Relaxed crystal structures

KMn2PS (I4mm), relaxed in r2SCAN:
{"group": "I4mm", "cell": {"a": 4.026, "c": 13.502}, "sites": [["K", "2a", 0, 0, 0], ["Mn", "4b", 0, 0.5, 0.2566], ["P", "2a", 0, 0, 0.355], ["S", "2a", 0, 0, 0.6546]]}

Mn2TlP2 (I4/mmm), relaxed in r2SCAN:
{"group": "I4/mmm", "cell": {"a": 4.12, "c": 12.209}, "sites": [["Tl", "2a", 0, 0, 0], ["Mn", "4d", 0, 0.5, 0.25], ["P", "4e", 0, 0, 0.3463]]}

KMn2P2 (P-3m1), relaxed in r2SCAN:
{"group": "P-3m1", "cell": {"a": 3.988, "c": 7.877}, "sites": [["K", "1a", 0, 0, 0], ["Mn", "2d", "1/3", "2/3", 0.6091], ["P", "2d", "1/3", "2/3", 0.3032]]}

KMn2P2 (Pnma), relaxed in r2SCAN:
{"group": "Pnma", "cell": {"a": 9.761, "b": 4.01, "c": 10.483}, "sites": [["K", "4c", 0.2483, 0.25, 0.3242], ["Mn", "4c", 0.0348, 0.25, 0.6094], ["Mn", "4c", 0.0947, 0.25, 0.0479], ["P", "4c", 0.4804, 0.25, 0.6588], ["P", "4c", 0.3471, 0.25, 0.0447]]}
